Relaxed surfaces of NbGa13Ni4Cu2Co18Fe10 (Pm)

Miller indices refer to the conventional cell with roughly a = 5.8 Å, b = 8.1 Å, c = 12.2 Å, beta = 90.0°. A slab's termination, or an adsorbate's site, needn't be the most stable one. Unless it was free, the lattice is the bulk crystal's, which may come from another functional.

A (001) slab (36 Co, 4 Cu, 20 Fe, 26 Ga, 2 Nb and 8 Ni atoms), relaxed in r2SCAN with the first 48 atoms held:
96
Lattice="5.785 0 0 0 8.0969 0 0 0 37.124" pbc="T T F"
Co 1.421 0 13.465
Co 4.376 0 13.465
Fe 0.003 2.023 13.49
Fe 2.899 2.029 13.511
Co 1.425 4.048 13.452
Co 4.368 4.048 13.451
Fe 0.003 6.074 13.49
Fe 2.899 6.068 13.511
Ga 2.903 0 15.449
Fe 0.008 0 15.523
Co 1.419 2.036 15.452
Co 4.377 2.033 15.459
Fe 0 4.048 15.483
Ga 2.902 4.048 15.456
Co 1.419 6.061 15.452
Co 4.377 6.064 15.459
Co 1.483 0 17.528
Co 4.34 0 17.539
Ga 0.014 2.011 17.484
Ga 2.888 2.014 17.48
Ni 1.465 4.048 17.53
Ni 4.327 4.048 17.542
Ga 0.014 6.086 17.484
Ga 2.888 6.083 17.48
Nb 0.036 0 19.586
Ga 2.905 0 19.599
Ni 1.475 2.057 19.582
Cu 4.299 2.106 19.606
Ga 0.049 4.048 19.592
Ga 2.858 4.048 19.599
Ni 1.475 6.04 19.582
Cu 4.299 5.991 19.606
Co 1.485 0 21.683
Co 4.336 0 21.674
Ga 0.021 2.008 21.71
Ga 2.885 2.025 21.748
Co 1.451 4.048 21.661
Co 4.342 4.048 21.654
Ga 0.021 6.088 21.71
Ga 2.885 6.071 21.748
Fe 0.006 4.048 23.641
Fe 0.011 0 23.665
Fe 2.906 0 23.695
Co 4.348 2.023 23.742
Fe 2.901 4.048 23.652
Co 4.348 6.073 23.742
Co 1.454 2.023 23.751
Co 1.454 6.073 23.751
Ga 2.926 0 7.232
Nb 0.079 0 7.333
Ga 0.077 4.048 7.329
Ga 2.792 4.048 7.258
Cu 4.246 2.109 7.455
Cu 4.246 5.988 7.455
Ni 1.513 2.024 7.578
Ni 1.513 6.073 7.578
Co 1.445 0 9.422
Co 4.373 0 9.408
Ga 0.007 2.034 9.506
Co 1.47 4.048 9.53
Co 4.3 4.048 9.488
Ga 0.007 6.063 9.506
Ga 2.89 1.998 9.586
Ga 2.89 6.098 9.586
Fe 0.009 0 11.459
Fe 2.904 0 11.483
Fe 2.897 4.048 11.473
Fe 5.783 4.048 11.45
Co 1.445 2.019 11.565
Co 4.349 2.019 11.555
Co 1.445 6.078 11.565
Co 4.349 6.078 11.555
Co 1.425 4.048 25.63
Co 4.377 4.048 25.63
Co 1.427 0 25.654
Co 4.377 0 25.653
Fe 0.008 2.017 25.69
Fe 2.902 2.021 25.707
Fe 0.008 6.08 25.69
Fe 2.902 6.076 25.707
Co 1.43 2.026 27.634
Co 4.373 2.026 27.634
Ga 2.902 4.048 27.591
Co 1.43 6.071 27.634
Co 4.373 6.071 27.634
Fe 0.009 0 27.742
Ga 2.902 0 27.677
Fe 0.009 4.048 27.658
Ni 1.538 4.048 29.572
Ni 4.266 4.048 29.571
Co 1.426 0 29.682
Co 4.378 0 29.681
Ga 0.01 2.064 29.692
Ga 0.01 6.033 29.692
Ga 2.902 2.001 29.84
Ga 2.902 6.096 29.84

A (001) slab (36 Co, 4 Cu, 20 Fe, 26 Ga, 2 Nb and 8 Ni atoms), relaxed in r2SCAN with the first 48 atoms held:
96
Lattice="5.785 0 0 0 8.0969 0 0 0 37.1161" pbc="T T F"
Ga 2.903 0 13.377
Co 1.419 2.036 13.38
Co 4.377 2.033 13.388
Fe 0 4.048 13.411
Ga 2.902 4.048 13.384
Co 1.419 6.061 13.38
Co 4.377 6.064 13.388
Fe 0.008 0 13.451
Ga 0.014 2.011 15.412
Ga 2.888 2.014 15.408
Ga 0.014 6.086 15.412
Ga 2.888 6.083 15.408
Co 1.483 0 15.456
Co 4.34 0 15.468
Ni 1.465 4.048 15.458
Ni 4.327 4.048 15.47
Nb 0.036 0 17.514
Ga 2.905 0 17.527
Ni 1.475 2.057 17.51
Cu 4.299 2.106 17.534
Ga 0.049 4.048 17.52
Ga 2.858 4.048 17.528
Ni 1.475 6.04 17.51
Cu 4.299 5.991 17.534
Co 1.485 0 19.611
Co 4.336 0 19.603
Ga 0.021 2.008 19.639
Co 1.451 4.048 19.589
Co 4.342 4.048 19.582
Ga 0.021 6.088 19.639
Ga 2.885 2.025 19.677
Ga 2.885 6.071 19.677
Fe 0.011 0 21.593
Fe 2.906 0 21.623
Fe 0.006 4.048 21.569
Fe 2.901 4.048 21.58
Co 1.454 2.023 21.679
Co 4.348 2.023 21.67
Co 1.454 6.073 21.679
Co 4.348 6.073 21.67
Co 1.425 0 23.585
Co 4.38 0 23.585
Fe 0.007 2.023 23.611
Fe 2.903 2.029 23.632
Co 1.429 4.048 23.573
Co 4.372 4.048 23.572
Fe 0.007 6.074 23.611
Fe 2.903 6.068 23.632
Ga 0.006 2.022 7.427
Ga 2.897 2.025 7.42
Ga 0.006 6.075 7.427
Ga 2.897 6.072 7.42
Co 1.455 0 7.478
Co 4.341 0 7.478
Co 1.451 4.048 7.473
Co 4.345 4.048 7.474
Fe 0.005 0 9.396
Fe 2.898 0 9.401
Fe 0.005 4.048 9.394
Fe 2.898 4.048 9.392
Co 1.455 2.024 9.498
Co 4.34 2.024 9.498
Co 1.455 6.073 9.498
Co 4.34 6.073 9.498
Co 1.423 0 11.398
Co 4.374 0 11.399
Fe 0.005 2.021 11.416
Fe 2.898 2.025 11.435
Co 1.425 4.048 11.393
Co 4.37 4.048 11.393
Fe 0.005 6.076 11.416
Fe 2.898 6.072 11.435
Ga 2.907 0 25.587
Co 1.42 2.031 25.571
Co 4.386 2.028 25.579
Fe 0.004 4.048 25.599
Ga 2.903 4.048 25.552
Co 1.42 6.066 25.571
Co 4.386 6.069 25.579
Fe 0.014 0 25.658
Ga 0.008 2.045 27.609
Ga 2.904 1.994 27.583
Ni 1.498 4.048 27.592
Ni 4.291 4.048 27.615
Ga 0.008 6.052 27.609
Ga 2.904 6.103 27.583
Co 1.447 0 27.713
Co 4.386 0 27.73
Ni 1.49 2.046 29.529
Ni 1.49 6.05 29.529
Nb 0.078 0 29.745
Cu 4.274 2.133 29.665
Cu 4.274 5.964 29.665
Ga 0.083 4.048 29.829
Ga 2.927 0 29.858
Ga 2.796 4.048 29.901
